Relaxed structures: F-43m BN(110) on I4/mmm BaO2(110)

4 cells of BN(110) on 2 of BaO2(110), with [1-12] along [1-11]; the film is strained by +3.5% and −4.3% in the plane and +1.0% along its normal. The learned potential PET-MAD placed the film on the substrate, for up to three pairs of terminations. DFT then relaxed up to 6 Å on each side of the interface, with the rest of the substrate held and the rest of the film rigid, and the same atoms of each slab alone.

The interface (44 B, 14 Ba, 44 N and 28 O atoms), relaxed in r2SCAN+rVV10:
130
Lattice="4.3344 0 0 -2.0397 8.4255 0 0 0 46.08" pbc="T T F"
O 2.243 1.648 7.094
O 1.078 2.562 7.096
Ba -1.019 4.209 7.087
O 1.223 5.861 7.094
O 0.058 6.774 7.096
Ba -2.039 8.422 7.087
O 3.751 0.458 9.704
Ba 1.657 2.102 9.731
O -0.436 3.755 9.698
O 2.731 4.671 9.704
Ba 0.637 6.315 9.731
O -1.456 7.967 9.698
Ba 0 0 12.415
O 2.243 1.646 12.415
O 1.072 2.567 12.415
Ba -1.02 4.213 12.415
O 1.223 5.859 12.415
O 0.052 6.78 12.415
O 3.749 0.461 15.095
Ba 1.657 2.106 15.095
O -0.434 3.752 15.095
O 2.729 4.673 15.095
Ba 0.637 6.319 15.095
O -1.454 7.965 15.095
Ba 0 0 17.775
O 2.243 1.646 17.775
O 1.072 2.567 17.775
Ba -1.02 4.213 17.775
O 1.223 5.859 17.775
O 0.052 6.78 17.775
O 2.737 4.637 20.443
Ba 0.624 6.35 20.434
O 3.734 0.554 20.532
Ba 1.663 2.119 20.463
O -0.424 3.738 20.539
O -1.498 8.045 20.472
O -0.017 6.879 22.882
O 1.124 5.951 22.964
Ba 3.202 4.388 23.203
O 2.056 1.88 23.332
Ba 2.239 8.411 23.251
O 1.312 2.786 24.247
B 0.993 2.377 25.682
N 1.188 0.833 25.803
N -0.415 3.044 25.816
N 2.382 5.141 25.831
N 0.786 7.218 25.828
B 2.495 0.226 26.058
B -0.666 4.446 26.108
B 2.081 6.557 26.084
B 0.489 0.363 27.084
N 3.346 0.89 27.095
B 3.218 2.473 27.058
N 1.752 2.983 27.062
B 1.641 4.529 27.087
N 0.18 5.094 27.132
B 0.047 6.658 27.103
N -1.418 7.203 27.127
B 2.658 0.357 28.425
N 1.181 0.88 28.405
B 1.067 2.463 28.377
N -0.417 2.984 28.405
B -0.53 4.549 28.444
N 2.326 5.085 28.414
B 2.216 6.664 28.436
N 0.736 7.195 28.413
B 0.498 0.353 29.694
N 3.353 0.881 29.694
B 3.239 2.459 29.694
N 1.759 2.987 29.694
B 1.645 4.566 29.694
N 0.166 5.093 29.694
B 0.052 6.672 29.694
N -1.428 7.2 29.694
B 2.665 0.353 30.983
N 1.185 0.881 30.983
B 1.072 2.459 30.983
N -0.408 2.987 30.983
B -0.522 4.566 30.983
N 2.333 5.093 30.983
B 2.219 6.672 30.983
N 0.739 7.2 30.983
B 0.498 0.353 32.273
N 3.353 0.881 32.273
B 3.239 2.459 32.273
N 1.759 2.987 32.273
B 1.645 4.566 32.273
N 0.166 5.093 32.273
B 0.052 6.672 32.273
N -1.428 7.2 32.273
B 2.665 0.353 33.562
N 1.185 0.881 33.562
B 1.072 2.459 33.562
N -0.408 2.987 33.562
B -0.522 4.566 33.562
N 2.333 5.093 33.562
B 2.219 6.672 33.562
N 0.739 7.2 33.562
B 0.498 0.353 34.852
N 3.353 0.881 34.852
B 3.239 2.459 34.852
N 1.759 2.987 34.852
B 1.645 4.566 34.852
N 0.166 5.093 34.852
B 0.052 6.672 34.852
N -1.428 7.2 34.852
B 2.663 0.352 36.116
N 1.183 0.881 36.135
B 1.069 2.458 36.116
N -0.41 2.987 36.135
B -0.525 4.565 36.116
N 2.33 5.093 36.135
B 2.216 6.671 36.116
N 0.737 7.2 36.135
N 3.361 0.89 37.442
N 1.768 2.997 37.442
N 0.174 5.103 37.442
N -1.419 7.209 37.442
B 0.496 0.354 37.462
B 3.236 2.46 37.462
B 1.643 4.567 37.462
B 0.049 6.673 37.462
B 2.513 0.239 38.502
B 0.919 2.346 38.502
B -0.674 4.452 38.502
B 2.067 6.558 38.502
N 1.22 0.914 38.724
N -0.373 3.02 38.724
N 2.368 5.127 38.724
N 0.774 7.233 38.724

The strained slab of F-43m BN(110) alone (44 B and 44 N atoms), relaxed in r2SCAN+rVV10:
88
Lattice="4.3344 0 0 -2.0397 8.4255 0 0 0 25.92" pbc="T T F"
N 1.069 1.256 6.505
N -0.525 3.362 6.509
N 2.216 5.467 6.504
N 0.625 7.575 6.507
B 2.372 0.588 6.716
B 0.778 2.694 6.717
B -0.815 4.802 6.716
B 1.925 6.905 6.719
B 0.349 0.696 7.762
N 3.216 1.235 7.784
B 3.091 2.805 7.768
N 1.622 3.34 7.784
B 1.496 4.909 7.762
N 0.028 5.447 7.785
B -0.099 7.017 7.763
N -1.568 7.553 7.788
B 2.524 0.698 9.108
N 1.044 1.227 9.094
B 0.93 2.806 9.109
N -0.548 3.337 9.1
B -0.669 4.916 9.109
N 2.185 5.442 9.095
B 2.074 7.019 9.111
N 0.595 7.545 9.096
B 0.362 0.705 10.382
N 3.216 1.233 10.382
B 3.103 2.811 10.382
N 1.623 3.339 10.382
B 1.509 4.918 10.382
N 0.029 5.446 10.382
B -0.084 7.024 10.382
N -1.564 7.552 10.382
B 2.529 0.705 11.671
N 1.049 1.233 11.671
B 0.935 2.811 11.671
N -0.545 3.339 11.671
B -0.658 4.918 11.671
N 2.196 5.446 11.671
B 2.083 7.024 11.671
N 0.603 7.552 11.671
B 0.362 0.705 12.96
N 3.216 1.233 12.961
B 3.103 2.811 12.96
N 1.623 3.339 12.961
B 1.509 4.918 12.96
N 0.029 5.446 12.961
B -0.084 7.024 12.96
N -1.564 7.552 12.961
B 2.529 0.705 14.25
N 1.049 1.233 14.25
B 0.935 2.811 14.25
N -0.545 3.339 14.25
B -0.658 4.918 14.25
N 2.196 5.446 14.25
B 2.083 7.024 14.25
N 0.603 7.552 14.25
B 0.362 0.705 15.539
N 3.216 1.233 15.539
B 3.103 2.811 15.539
N 1.623 3.339 15.539
B 1.509 4.918 15.539
N 0.029 5.446 15.539
B -0.084 7.024 15.539
N -1.564 7.552 15.539
B 2.526 0.704 16.804
N 1.047 1.233 16.822
B 0.933 2.81 16.804
N -0.547 3.339 16.822
B -0.661 4.917 16.804
N 2.194 5.445 16.822
B 2.08 7.023 16.804
N 0.6 7.552 16.822
B 0.359 0.706 18.15
N 3.225 1.242 18.129
B 3.1 2.812 18.15
N 1.631 3.349 18.129
B 1.507 4.919 18.15
N 0.038 5.455 18.129
B -0.087 7.025 18.15
N -1.556 7.561 18.129
B 2.376 0.591 19.19
B 0.783 2.698 19.19
B -0.811 4.804 19.19
B 1.93 6.91 19.19
N 1.084 1.266 19.412
N -0.51 3.372 19.412
N 2.231 5.479 19.412
N 0.638 7.585 19.412
